Relaxed surfaces of Y5SP4 (I4/mmm)

Miller indices refer to the conventional cell with roughly a = 4.0 Å, c = 28.2 Å. A slab's termination, or an adsorbate's site, needn't be the most stable one. Unless it was free, the lattice is the bulk crystal's, which may come from another functional.

A (110) slab (16 P, 4 S and 20 Y atoms), relaxed in r2SCAN+rVV10:
40
Lattice="5.6349 0 0 -2.8174 14.0859 0 0 0 23.7523" pbc="T T F"
P 0 2.757 7.564
P 2.817 5.623 7.564
P 0 8.463 7.564
P 2.817 11.329 7.564
S 2.817 0 7.671
Y 0 5.642 7.738
Y 2.817 8.443 7.738
Y 0 0 7.797
Y 2.817 2.867 7.765
Y 0 11.219 7.765
S 0 0 10.48
Y 2.817 0 10.49
P 2.817 2.776 10.481
Y 0 2.862 10.46
P 0 5.63 10.471
Y 2.817 5.644 10.459
Y 0 8.442 10.459
P 2.817 8.456 10.471
Y 2.817 11.224 10.46
P 0 11.31 10.481
Y 0 0 13.262
S 2.817 0 13.272
P 0 2.776 13.271
Y 2.817 2.862 13.292
Y 0 5.644 13.293
P 2.817 5.63 13.281
Y 2.817 8.442 13.293
P 0 8.456 13.281
Y 0 11.224 13.292
P 2.817 11.31 13.271
Y 2.817 0 15.955
Y 0 2.867 15.987
Y 2.817 5.642 16.015
Y 0 8.443 16.015
Y 2.817 11.219 15.987
S 0 0 16.081
P 2.817 2.757 16.188
P 0 5.623 16.188
P 2.817 8.463 16.188
P 0 11.329 16.188

A (001) slab (4 P, 1 S and 5 Y atoms), relaxed in r2SCAN+rVV10 with the first 2 atoms held:
10
Lattice="3.9844 0 0 0 3.9844 0 0 0 26.6224" pbc="T T F"
P 0 0 13.276
Y 1.992 1.992 13.294
S 0 0 7.549
Y 1.992 1.992 7.811
P 1.992 1.992 10.434
Y 0 0 10.51
Y 0 0 16.122
P 1.992 1.992 16.097
Y 1.992 1.992 18.853
P 0 0 18.989

A (112) slab (32 P, 8 S and 40 Y atoms), relaxed in r2SCAN+rVV10:
80
Lattice="5.6349 0 0 0 28.7299 0 0 0 26.3508" pbc="T T F"
S 0 13.972 7.586
Y 2.817 14.108 7.793
P 2.817 2.286 8.099
P 2.817 16.662 8.111
Y 0 2.447 8.274
Y 0 16.686 8.332
P 0 5.06 8.697
P 0 19.405 8.668
Y 2.817 4.991 8.845
Y 2.817 19.414 8.861
P 2.817 7.769 9.247
P 2.817 22.162 9.239
Y 0 7.74 9.424
Y 0 22.104 9.413
P 0 10.528 9.813
P 0 24.925 9.825
Y 2.817 10.371 10
Y 2.817 24.795 10.007
Y 0 13.232 10.299
S 2.817 13.257 10.322
S 2.817 27.552 10.501
Y 0 27.518 10.606
Y 2.817 1.652 10.828
P 0 1.566 10.882
P 0 15.988 10.946
Y 2.817 16.095 10.967
Y 0 4.434 11.513
P 2.817 4.4 11.517
Y 0 18.81 11.509
P 2.817 18.798 11.518
P 0 7.188 12.101
Y 2.817 7.174 12.089
Y 2.817 21.545 12.077
P 0 21.556 12.09
Y 0 9.91 12.631
P 2.817 9.985 12.686
Y 0 24.258 12.65
P 2.817 24.34 12.681
S 0 12.727 13.094
Y 2.817 12.724 13.102
Y 2.817 27.055 13.248
S 0 27.052 13.256
Y 0 1.139 13.72
P 2.817 1.064 13.664
P 2.817 15.439 13.67
Y 0 15.522 13.701
P 0 3.861 14.25
Y 2.817 3.875 14.262
P 0 18.224 14.261
Y 2.817 18.234 14.274
Y 0 6.615 14.838
P 2.817 6.649 14.834
Y 0 20.969 14.842
P 2.817 20.981 14.833
Y 2.817 23.684 15.383
P 0 23.791 15.405
Y 2.817 9.397 15.523
P 0 9.483 15.469
Y 0 12.261 15.745
S 2.817 12.228 15.85
S 2.817 26.522 16.028
Y 0 26.548 16.052
Y 2.817 14.984 16.344
Y 2.817 0.678 16.351
P 0 0.522 16.538
P 0 14.854 16.526
Y 0 3.309 16.927
Y 0 17.675 16.938
P 2.817 3.281 17.104
P 2.817 17.617 17.112
Y 2.817 6.058 17.505
Y 2.817 20.365 17.489
P 0 5.99 17.654
P 0 20.374 17.683
Y 0 23.093 18.018
Y 0 8.602 18.077
P 2.817 23.117 18.24
P 2.817 8.763 18.251
Y 2.817 25.671 18.558
S 0 25.807 18.765

A (112) slab (16 P, 4 S and 20 Y atoms), relaxed in r2SCAN+rVV10 with the first 16 atoms held:
40
Lattice="5.6349 0 0 0 14.3649 0 0 0 25.8088" pbc="T T F"
P 0 1.605 10.955
Y 2.817 1.704 10.975
Y 0 4.429 11.52
P 2.817 4.412 11.516
P 0 7.19 12.072
Y 2.817 7.173 12.069
Y 0 9.898 12.613
P 2.817 9.997 12.633
S 0 12.707 13.175
Y 2.817 12.707 13.175
P 2.817 1.052 13.717
Y 0 1.152 13.737
P 0 3.859 14.279
Y 2.817 3.876 14.282
Y 0 6.621 14.831
P 2.817 6.637 14.835
S 0 13.937 7.622
Y 2.817 14.073 7.832
P 2.817 2.264 8.123
Y 0 2.286 8.343
P 0 5.01 8.665
Y 2.817 5.012 8.857
P 2.817 7.762 9.223
Y 0 7.708 9.397
P 0 10.517 9.8
Y 2.817 10.371 9.969
Y 0 13.214 10.344
S 2.817 13.24 10.371
Y 2.817 9.379 15.508
P 0 9.468 15.461
Y 0 12.238 15.805
S 2.817 12.206 15.906
Y 2.817 0.613 16.387
P 0 0.477 16.564
Y 0 3.291 16.953
P 2.817 3.256 17.123
Y 2.817 6.04 17.505
P 0 5.978 17.651
Y 0 8.586 18.075
P 2.817 8.753 18.239

A (114) slab (16 P, 4 S and 20 Y atoms), relaxed in r2SCAN+rVV10:
40
Lattice="5.6349 0 0 2.8174 15.1712 0 0 0 26.3266" pbc="T T F"
P 5.635 2.762 7.55
Y 2.817 2.9 7.753
P 2.817 5.367 8.67
Y 5.635 5.271 8.809
S 2.817 14.107 9.234
Y 5.635 14.235 9.438
P 5.635 7.911 9.731
Y 2.817 7.846 9.904
Y 5.635 1.634 10.124
P 2.817 1.569 10.187
P 2.817 10.489 10.825
Y 5.635 10.303 10.989
Y 2.817 4.236 11.333
P 5.635 4.189 11.321
Y 2.817 13.05 11.783
S 5.635 13.055 11.823
P 2.817 6.805 12.427
Y 5.635 6.79 12.415
P 5.635 0.5 12.783
Y 2.817 0.577 12.875
Y 2.817 9.362 13.451
P 5.635 9.439 13.543
P 2.817 3.134 13.899
Y 5.635 3.149 13.912
S 2.817 12.055 14.503
Y 5.635 12.06 14.543
Y 2.817 5.703 14.993
P 5.635 5.75 15.006
Y 2.817 14.807 15.337
P 5.635 14.622 15.501
P 2.817 8.37 16.139
Y 5.635 8.305 16.202
Y 2.817 2.093 16.423
P 5.635 2.028 16.596
Y 2.817 10.876 16.889
S 5.635 11.004 17.093
Y 5.635 4.668 17.517
P 2.817 4.572 17.657
Y 2.817 7.039 18.574
P 5.635 7.177 18.777
